Relaxed structures from a DFT study of SiMe3Cl adsorbed on hydroxylated monoclinic HfO2(-111), with 2.3 terminal OH and 2.3 bridging OH per nm²

They can include metastable forms and reference structures, such as a clean host or a free molecule. Learned potentials proposed many of the starting structures, and made any amorphous part.

A slab (C3ClH21Hf36O78Si), relaxed in r2SCAN+rVV10 with the first 45 atoms held:
140
Lattice="11.8704 0 0 -4.9449 11.0328 0 0 0 32" pbc="T T F"
H 5.751 0.775 5.004
H 0.148 4.439 5
H 6.411 8.122 5.001
O 6.536 0.742 5.556
O 0.933 4.409 5.553
O 7.196 8.091 5.554
H 7.313 2.317 5.789
H 1.708 5.995 5.787
H -3.897 9.674 5.787
O 7.827 3.063 6.194
O 2.221 6.74 6.193
O -3.384 10.418 6.194
O 10.59 0.437 6.717
O 4.985 4.115 6.717
O -0.62 7.793 6.717
O 4.18 0.523 6.891
O -1.425 4.201 6.891
O 4.84 7.878 6.891
O 1.743 1.992 7.309
Hf 9.5 2.307 7.263
O 8.008 5.67 7.308
Hf 3.895 5.984 7.263
O 2.403 9.348 7.307
Hf -1.71 9.662 7.263
Hf 6.26 0.164 7.485
O 8.253 0.694 7.528
Hf 3.756 2.563 7.468
Hf 0.655 3.841 7.484
O 2.648 4.372 7.528
Hf -1.849 6.241 7.467
Hf 6.92 7.519 7.484
O -2.957 8.05 7.527
Hf 4.416 9.918 7.467
Hf 0.508 0.409 7.787
Hf 6.774 4.087 7.787
Hf 1.168 7.764 7.787
O 5.817 2.115 8.188
O 0.213 5.793 8.187
O 6.478 9.47 8.187
O -0.555 2.245 8.378
O 5.71 5.923 8.378
O 0.104 9.6 8.378
O 8.502 3.201 8.729
O 2.897 6.879 8.728
O -2.708 10.556 8.728
O 3.7 2.765 9.435
O -1.906 6.442 9.434
O 4.358 10.121 9.433
O 6.614 0.148 9.789
O 1.007 3.827 9.79
O 7.274 7.502 9.786
O 0.204 0.302 9.941
O 6.472 3.977 9.939
O 0.865 7.652 9.937
Hf 5.492 1.977 10.296
Hf -0.113 5.653 10.295
Hf 6.151 9.332 10.294
Hf 5.997 5.954 10.545
Hf 0.392 9.63 10.546
O 4.227 0.412 10.621
Hf -0.271 2.281 10.568
O -1.381 4.091 10.613
O 4.884 7.767 10.615
O 9.626 1.68 10.686
O 4.019 5.359 10.675
O -1.585 9.036 10.673
Hf -2.7 10.85 10.748
Hf 8.517 3.496 10.755
Hf 2.906 7.171 10.752
Hf 8.361 0.114 10.986
Hf 2.755 3.797 10.984
Hf -2.849 7.475 10.982
O 1.772 1.796 11.35
O 8.035 5.47 11.356
O 2.429 9.143 11.354
O 7.241 1.954 11.506
O 1.628 5.628 11.511
O -3.975 9.31 11.498
O 4.553 3.008 11.843
O -1.051 6.682 11.847
O 5.205 10.351 11.845
O -0.278 2.553 12.6
O 5.984 6.216 12.576
O 0.377 9.873 12.579
O 8.816 3.533 12.941
O 3.198 7.197 12.923
O -2.401 10.875 12.916
O 2.433 3.659 13.081
O -3.183 7.349 13.072
O 3.07 10.998 13.079
Hf 1.473 1.682 13.493
Hf 7.736 5.362 13.506
Hf 2.131 9.029 13.511
O 5.599 1.386 13.726
Hf 7.598 1.924 13.788
Hf 4.501 3.207 13.806
O -0.012 5.064 13.785
Hf 1.984 5.598 13.809
Hf -1.11 6.896 13.807
O 6.259 8.742 13.751
Hf -3.619 9.283 13.8
Hf 5.148 10.558 13.807
O 0.246 0.093 13.991
O 6.509 3.772 13.994
Hf 5.006 7.142 14.038
O 0.907 7.444 14.017
Hf -0.597 10.823 14.032
Hf -1.268 3.473 14.113
O 9.664 1.534 14.348
O 4.06 5.244 14.413
O -1.548 8.924 14.415
O 3.271 1.659 14.573
O -2.352 5.383 14.552
O 3.92 9.01 14.579
O 0.481 2.684 15.091
O 6.684 6.39 15.104
O 1.08 10.069 15.103
H 0.98 3.452 15.482
H 7.199 7.138 15.502
H 1.599 10.815 15.501
O 7.299 1.365 15.725
O 1.726 4.986 15.745
O -3.897 8.718 15.743
H 11.37 0.409 16.211
H 2.544 4.94 16.248
H -3.079 8.651 16.245
H 8.08 1.425 16.281
H 9.746 0.07 16.894
Cl 9.931 3.511 16.885
C 10.776 0.356 17.125
H 1.372 2.36 17.485
H 6.257 10.599 17.752
Si 10.872 1.97 18.033
C 0.746 2.5 18.366
H 0.792 3.55 18.66
H 1.156 1.898 19.182
H 8.797 1.719 19.355
C 9.84 1.953 19.578
H 9.869 2.918 20.088
H 10.216 1.194 20.268

A slab (C3ClH21Hf36O78Si), relaxed in r2SCAN+rVV10 with the first 45 atoms held:
140
Lattice="11.8704 0 0 -4.9449 11.0328 0 0 0 32" pbc="T T F"
H 5.751 0.775 5.004
H 0.148 4.439 5
H 6.411 8.122 5.001
O 6.536 0.742 5.556
O 0.933 4.409 5.553
O 7.196 8.091 5.554
H 7.313 2.317 5.789
H 1.708 5.995 5.787
H -3.897 9.674 5.787
O 7.827 3.063 6.194
O 2.221 6.74 6.193
O -3.384 10.418 6.194
O 10.59 0.437 6.717
O 4.985 4.115 6.717
O -0.62 7.793 6.717
O 4.18 0.523 6.891
O -1.425 4.201 6.891
O 4.84 7.878 6.891
O 1.743 1.992 7.309
Hf 9.5 2.307 7.263
O 8.008 5.67 7.308
Hf 3.895 5.984 7.263
O 2.403 9.348 7.307
Hf -1.71 9.662 7.263
Hf 6.26 0.164 7.485
O 8.253 0.694 7.528
Hf 3.756 2.563 7.468
Hf 0.655 3.841 7.484
O 2.648 4.372 7.528
Hf -1.849 6.241 7.467
Hf 6.92 7.519 7.484
O -2.957 8.05 7.527
Hf 4.416 9.918 7.467
Hf 0.508 0.409 7.787
Hf 6.774 4.087 7.787
Hf 1.168 7.764 7.787
O 5.817 2.115 8.188
O 0.213 5.793 8.187
O 6.478 9.47 8.187
O -0.555 2.245 8.378
O 5.71 5.923 8.378
O 0.104 9.6 8.378
O 8.502 3.201 8.729
O 2.897 6.879 8.728
O -2.708 10.556 8.728
O 3.699 2.765 9.435
O -1.906 6.443 9.435
O 4.357 10.12 9.433
O 6.613 0.147 9.787
O 1.007 3.828 9.79
O 7.274 7.501 9.788
O 0.204 0.302 9.941
O 6.471 3.976 9.938
O 0.865 7.652 9.938
Hf 5.492 1.977 10.295
Hf -0.115 5.654 10.297
Hf 6.151 9.332 10.294
Hf 5.996 5.953 10.543
Hf 0.392 9.63 10.546
O 4.227 0.413 10.619
Hf -0.271 2.281 10.568
O -1.382 4.09 10.614
O 4.884 7.767 10.616
O 9.626 1.679 10.682
O 4.017 5.359 10.674
O -1.584 9.036 10.675
Hf -2.7 10.853 10.748
Hf 8.516 3.491 10.755
Hf 2.905 7.171 10.751
Hf 8.36 0.115 10.985
Hf 2.754 3.797 10.985
Hf -2.846 7.474 10.985
O 1.769 1.798 11.351
O 8.036 5.467 11.355
O 2.43 9.145 11.355
O 7.239 1.951 11.504
O 1.626 5.628 11.514
O -3.974 9.31 11.499
O 4.553 3.009 11.843
O 5.207 10.356 11.843
O -1.05 6.677 11.854
O -0.283 2.554 12.602
O 5.981 6.208 12.573
O 0.38 9.879 12.577
O 8.816 3.518 12.94
O 3.197 7.196 12.922
O -2.402 10.877 12.913
O 2.433 3.663 13.083
O -3.184 7.348 13.073
O 3.077 11.003 13.081
Hf 1.47 1.681 13.499
Hf 7.734 5.354 13.497
Hf 2.131 9.033 13.512
O 5.602 1.388 13.729
O 6.258 8.738 13.738
Hf 7.599 1.92 13.802
Hf 4.501 3.206 13.805
O -0.012 5.071 13.813
Hf 1.987 5.599 13.809
Hf -1.112 6.898 13.818
Hf -3.621 9.286 13.79
Hf 5.153 10.56 13.805
O 0.243 0.089 13.987
O 6.511 3.77 14.007
Hf 5.004 7.143 14.032
O 0.908 7.448 14.011
Hf -0.598 10.826 14.03
Hf -1.269 3.469 14.117
O 9.668 1.533 14.384
O 4.062 5.244 14.414
O -1.555 8.933 14.411
O -2.365 5.372 14.54
O 3.274 1.66 14.566
O 3.923 9.011 14.576
O 0.486 2.683 15.08
O 6.687 6.396 15.101
O 1.077 10.068 15.102
H 0.984 3.415 15.517
H 7.199 7.164 15.47
H 1.594 10.818 15.498
O 7.3 1.343 15.732
O 7.955 8.702 15.732
O 1.742 5.03 15.763
H 2.572 4.985 16.246
H 8.084 1.337 16.288
H -3.121 8.709 16.273
H -1.622 7.126 16.386
H -0.113 6.126 16.489
Cl 10.007 3.411 16.906
C -0.954 6.561 17.041
H 7.658 5.706 17.2
H -0.526 7.278 17.749
Si -1.913 5.262 17.965
C 8.164 5.667 18.167
H 8.046 6.642 18.648
H 7.662 4.919 18.784
H -0.029 4.566 19.392
C -1.072 4.838 19.565
H -1.564 4.005 20.068
H -1.09 5.7 20.237

A slab (C3ClH21Hf36O78Si), relaxed in r2SCAN+rVV10 with the first 45 atoms held:
140
Lattice="11.8704 0 0 -4.9449 11.0328 0 0 0 32" pbc="T T F"
H 5.751 0.775 5.004
H 0.148 4.439 5
H 6.411 8.122 5.001
O 6.536 0.742 5.556
O 0.933 4.409 5.553
O 7.196 8.091 5.554
H 7.313 2.317 5.789
H 1.708 5.995 5.787
H -3.897 9.674 5.787
O 7.827 3.063 6.194
O 2.221 6.74 6.193
O -3.384 10.418 6.194
O 10.59 0.437 6.717
O 4.985 4.115 6.717
O -0.62 7.793 6.717
O 4.18 0.523 6.891
O -1.425 4.201 6.891
O 4.84 7.878 6.891
O 1.743 1.992 7.309
Hf 9.5 2.307 7.263
O 8.008 5.67 7.308
Hf 3.895 5.984 7.263
O 2.403 9.348 7.307
Hf -1.71 9.662 7.263
Hf 6.26 0.164 7.485
O 8.253 0.694 7.528
Hf 3.756 2.563 7.468
Hf 0.655 3.841 7.484
O 2.648 4.372 7.528
Hf -1.849 6.241 7.467
Hf 6.92 7.519 7.484
O -2.957 8.05 7.527
Hf 4.416 9.918 7.467
Hf 0.508 0.409 7.787
Hf 6.774 4.087 7.787
Hf 1.168 7.764 7.787
O 5.817 2.115 8.188
O 0.213 5.793 8.187
O 6.478 9.47 8.187
O -0.555 2.245 8.378
O 5.71 5.923 8.378
O 0.104 9.6 8.378
O 8.502 3.201 8.729
O 2.897 6.879 8.728
O -2.708 10.556 8.728
O 3.699 2.765 9.435
O -1.906 6.443 9.435
O 4.357 10.12 9.433
O 6.614 0.147 9.787
O 1.007 3.828 9.79
O 7.274 7.502 9.788
O 0.204 0.302 9.941
O 6.471 3.976 9.938
O 0.865 7.653 9.938
Hf 5.493 1.977 10.296
Hf -0.115 5.654 10.297
Hf 6.151 9.332 10.294
Hf 5.996 5.953 10.543
Hf 0.393 9.63 10.546
O 4.227 0.413 10.619
Hf -0.271 2.281 10.568
O -1.382 4.09 10.614
O 4.884 7.767 10.616
O 9.627 1.679 10.682
O 4.017 5.359 10.674
O -1.584 9.036 10.676
Hf -2.7 10.853 10.748
Hf 8.516 3.491 10.755
Hf 2.905 7.171 10.751
Hf 8.36 0.115 10.985
Hf 2.755 3.797 10.985
Hf -2.846 7.474 10.985
O 1.769 1.798 11.351
O 8.037 5.467 11.355
O 2.43 9.145 11.355
O 7.239 1.951 11.504
O 1.626 5.628 11.514
O -3.974 9.31 11.499
O 4.554 3.009 11.844
O 5.207 10.356 11.842
O -1.051 6.677 11.854
O -0.283 2.554 12.602
O 5.981 6.208 12.572
O 0.381 9.88 12.577
O 8.816 3.518 12.939
O 3.198 7.197 12.922
O -2.402 10.878 12.913
O 2.434 3.663 13.082
O -3.183 7.348 13.074
O 3.078 11.004 13.081
Hf 1.471 1.681 13.499
Hf 7.734 5.354 13.496
Hf 2.132 9.033 13.512
O 5.602 1.389 13.73
O 6.258 8.738 13.737
Hf 7.599 1.921 13.803
Hf 4.501 3.207 13.806
O -0.011 5.071 13.814
Hf 1.987 5.6 13.809
Hf -1.111 6.898 13.818
Hf -3.62 9.287 13.791
Hf 5.154 10.56 13.805
O 0.243 0.089 13.986
O 6.511 3.77 14.007
Hf 5.004 7.143 14.031
O 0.908 7.448 14.009
Hf -0.597 10.826 14.03
Hf -1.268 3.469 14.117
O 9.668 1.533 14.386
O 4.063 5.245 14.414
O -1.555 8.934 14.41
O -2.365 5.371 14.539
O 3.274 1.66 14.565
O 3.923 9.011 14.576
O 0.487 2.683 15.08
O 6.688 6.396 15.101
O 1.077 10.068 15.102
H 0.984 3.415 15.518
H 7.199 7.164 15.472
H 1.594 10.818 15.499
O 7.301 1.343 15.733
O 7.953 8.708 15.733
O 1.743 5.03 15.762
H 2.573 4.986 16.246
H 8.085 1.336 16.288
H -3.129 8.722 16.281
H -1.621 7.141 16.368
H -0.113 6.137 16.465
Cl 10.016 3.424 16.91
C -0.95 6.576 17.02
H 7.663 5.711 17.189
H -0.515 7.296 17.72
Si -1.907 5.284 17.955
C 8.171 5.689 18.155
H 8.052 6.672 18.621
H 7.672 4.95 18.786
H -0.02 4.601 19.386
C -1.062 4.877 19.557
H -1.554 4.05 20.071
H -1.077 5.747 20.219

A slab (C3ClH21Hf36O78Si), relaxed in r2SCAN+rVV10 with the first 45 atoms held:
140
Lattice="11.8704 0 0 -4.9449 11.0328 0 0 0 32" pbc="T T F"
H 5.751 0.775 5.004
H 0.148 4.439 5
H 6.411 8.122 5.001
O 6.536 0.742 5.556
O 0.933 4.409 5.553
O 7.196 8.091 5.554
H 7.313 2.317 5.789
H 1.708 5.995 5.787
H -3.897 9.674 5.787
O 7.827 3.063 6.194
O 2.221 6.74 6.193
O -3.384 10.418 6.194
O 10.59 0.437 6.717
O 4.985 4.115 6.717
O -0.62 7.793 6.717
O 4.18 0.523 6.891
O -1.425 4.201 6.891
O 4.84 7.878 6.891
O 1.743 1.992 7.309
Hf 9.5 2.307 7.263
O 8.008 5.67 7.308
Hf 3.895 5.984 7.263
O 2.403 9.348 7.307
Hf -1.71 9.662 7.263
Hf 6.26 0.164 7.485
O 8.253 0.694 7.528
Hf 3.756 2.563 7.468
Hf 0.655 3.841 7.484
O 2.648 4.372 7.528
Hf -1.849 6.241 7.467
Hf 6.92 7.519 7.484
O -2.957 8.05 7.527
Hf 4.416 9.918 7.467
Hf 0.508 0.409 7.787
Hf 6.774 4.087 7.787
Hf 1.168 7.764 7.787
O 5.817 2.115 8.188
O 0.213 5.793 8.187
O 6.478 9.47 8.187
O -0.555 2.245 8.378
O 5.71 5.923 8.378
O 0.104 9.6 8.378
O 8.502 3.201 8.729
O 2.897 6.879 8.728
O -2.708 10.556 8.728
O 3.697 2.766 9.434
O -1.906 6.443 9.434
O 4.36 10.121 9.435
O 6.614 0.146 9.788
O 1.009 3.825 9.787
O 7.273 7.506 9.79
O 0.205 0.297 9.938
O 6.47 3.98 9.941
O 0.866 7.654 9.938
Hf 5.491 1.978 10.295
Hf -0.112 5.655 10.295
Hf 6.151 9.332 10.297
Hf -0.267 2.275 10.546
Hf 0.391 9.631 10.543
O 4.224 0.412 10.615
O -1.378 4.091 10.619
Hf 5.995 5.959 10.567
O 4.884 7.768 10.614
O 9.626 1.681 10.676
Hf 8.511 3.498 10.749
O 4.021 5.356 10.682
O -1.587 9.037 10.674
Hf 2.911 7.169 10.754
Hf -2.7 10.849 10.751
Hf 8.364 0.119 10.985
Hf 2.755 3.793 10.986
Hf -2.85 7.475 10.984
O 1.77 1.79 11.355
O 8.034 5.476 11.351
O 2.432 9.144 11.355
O 7.237 1.955 11.499
O 1.634 5.629 11.504
O -3.979 9.305 11.514
O 4.547 3.001 11.843
O -1.051 6.686 11.843
O 5.215 10.354 11.854
O -0.279 2.526 12.577
O 5.982 6.232 12.602
O 0.376 9.887 12.572
O 8.809 3.523 12.913
O 3.211 7.196 12.939
O -2.407 10.875 12.922
O 2.418 3.649 13.081
O -3.171 7.341 13.082
O 3.082 11.026 13.074
Hf 1.472 1.678 13.512
Hf 7.736 5.359 13.5
Hf 2.129 9.032 13.496
O 5.598 1.383 13.738
O -0.002 5.067 13.73
Hf 7.59 1.932 13.791
Hf 4.494 3.206 13.806
Hf 1.994 5.599 13.803
Hf -1.103 6.884 13.805
O 6.254 8.749 13.814
Hf -3.617 9.277 13.808
Hf 5.154 10.576 13.819
O 0.248 0.093 14.009
Hf -1.257 3.471 14.03
O 6.508 3.767 13.986
O 0.906 7.448 14.006
Hf -0.601 10.821 14.032
Hf 4.997 7.147 14.116
O 9.656 1.579 14.409
O 4.063 5.212 14.387
O -1.542 8.922 14.414
O 3.901 9.049 14.538
O 3.263 1.657 14.576
O -2.331 5.338 14.566
O 0.417 2.713 15.103
O 6.752 6.361 15.08
O 1.083 10.074 15.101
H 0.934 3.463 15.499
H 7.25 7.092 15.518
H 1.594 10.841 15.473
O 7.293 1.353 15.734
O 1.696 5.022 15.733
O -3.86 8.707 15.762
H -3.03 8.663 16.245
H 8.081 1.367 16.282
H 2.481 5.015 16.288
H 6.159 9.82 16.441
H 4.648 10.826 16.359
Cl 4.411 7.111 16.911
C 5.328 10.263 17.003
H 2.074 9.415 17.215
H 5.772 10.985 17.696
Si 4.382 8.974 17.953
C 2.593 9.388 18.176
H 2.486 10.37 18.645
H 2.097 8.651 18.811
H 6.288 8.289 19.355
C 5.25 8.569 19.544
H 4.763 7.746 20.07
H 5.249 9.442 20.202

A slab (C3ClH21Hf36O78Si), relaxed in r2SCAN+rVV10 with the first 45 atoms held:
140
Lattice="11.8704 0 0 -4.9449 11.0328 0 0 0 32" pbc="T T F"
H 5.751 0.775 5.004
H 0.148 4.439 5
H 6.411 8.122 5.001
O 6.536 0.742 5.556
O 0.933 4.409 5.553
O 7.196 8.091 5.554
H 7.313 2.317 5.789
H 1.708 5.995 5.787
H -3.897 9.674 5.787
O 7.827 3.063 6.194
O 2.221 6.74 6.193
O -3.384 10.418 6.194
O 10.59 0.437 6.717
O 4.985 4.115 6.717
O -0.62 7.793 6.717
O 4.18 0.523 6.891
O -1.425 4.201 6.891
O 4.84 7.878 6.891
O 1.743 1.992 7.309
Hf 9.5 2.307 7.263
O 8.008 5.67 7.308
Hf 3.895 5.984 7.263
O 2.403 9.348 7.307
Hf -1.71 9.662 7.263
Hf 6.26 0.164 7.485
O 8.253 0.694 7.528
Hf 3.756 2.563 7.468
Hf 0.655 3.841 7.484
O 2.648 4.372 7.528
Hf -1.849 6.241 7.467
Hf 6.92 7.519 7.484
O -2.957 8.05 7.527
Hf 4.416 9.918 7.467
Hf 0.508 0.409 7.787
Hf 6.774 4.087 7.787
Hf 1.168 7.764 7.787
O 5.817 2.115 8.188
O 0.213 5.793 8.187
O 6.478 9.47 8.187
O -0.555 2.245 8.378
O 5.71 5.923 8.378
O 0.104 9.6 8.378
O 8.502 3.201 8.729
O 2.897 6.879 8.728
O -2.708 10.556 8.728
O 3.696 2.77 9.436
O -1.9 6.442 9.434
O 4.357 10.116 9.432
O 6.611 0.149 9.782
O 1.013 3.835 9.799
O 7.271 7.503 9.791
O 0.204 0.297 9.937
O 6.466 3.978 9.943
O 0.867 7.65 9.941
Hf 5.49 1.977 10.295
Hf -0.114 5.657 10.297
Hf 6.153 9.331 10.294
Hf -0.268 2.276 10.546
Hf 0.391 9.632 10.543
O 4.221 0.411 10.608
O -1.377 4.089 10.617
Hf 5.994 5.956 10.581
O 4.886 7.767 10.616
O 9.627 1.681 10.67
Hf 8.509 3.495 10.748
O 4.016 5.357 10.688
O -1.585 9.032 10.677
Hf -2.699 10.844 10.749
Hf 2.919 7.181 10.751
Hf 8.36 0.123 10.976
Hf 2.759 3.787 10.993
Hf -2.852 7.47 10.984
O 8.045 5.472 11.341
O 2.428 9.152 11.347
O 1.77 1.785 11.351
O 7.233 1.955 11.496
O 1.644 5.641 11.534
O -3.978 9.303 11.508
O -1.056 6.673 11.845
O 5.209 10.359 11.842
O 4.536 2.989 11.851
O -0.282 2.519 12.578
O 5.989 6.204 12.609
O 0.379 9.906 12.571
O 8.807 3.514 12.913
O 3.224 7.236 12.945
O -2.409 10.869 12.92
O 2.388 3.637 13.093
O -3.172 7.333 13.078
O 3.08 11.029 13.061
Hf 1.472 1.662 13.502
Hf 7.734 5.351 13.489
Hf 2.129 9.056 13.496
O 0.017 5.055 13.739
Hf 2.008 5.628 13.742
O 5.595 1.378 13.751
Hf 7.584 1.926 13.804
Hf 4.483 3.199 13.815
Hf -1.104 6.88 13.807
O 6.239 8.742 13.777
Hf -3.626 9.269 13.804
Hf 5.15 10.582 13.802
O 0.903 7.457 13.937
O 0.241 0.081 13.997
Hf -1.26 3.471 14.027
O 6.506 3.761 14.004
Hf -0.604 10.816 14.041
Hf 4.999 7.159 14.152
O 4.026 5.198 14.301
O 9.657 1.57 14.408
O -1.545 8.913 14.405
O 3.252 1.647 14.579
O -2.322 5.327 14.558
O 3.893 9.092 14.585
O 0.388 2.653 15.108
O 6.783 6.353 15.076
O 1.073 10.06 15.104
H 7.269 7.113 15.488
H 1.589 10.812 15.499
H 0.888 3.304 15.633
O 7.309 1.331 15.735
O -3.886 8.692 15.741
Cl 1.653 5.344 16.224
H 8.112 1.29 16.261
O 4.591 7.218 16.334
H -3.078 8.65 16.26
H 5.78 4.301 16.463
H 3.998 7.964 16.493
H 4.054 4.163 16.922
C 5.044 4.485 17.249
Si 5.031 6.28 17.71
H 7.506 6.417 17.681
H 5.331 3.89 18.12
C 6.706 6.836 18.293
H 6.8 7.924 18.268
H 2.74 6.448 18.627
C 3.74 6.705 18.978
H 3.759 7.77 19.227
H 6.862 6.506 19.323
H 3.926 6.155 19.904
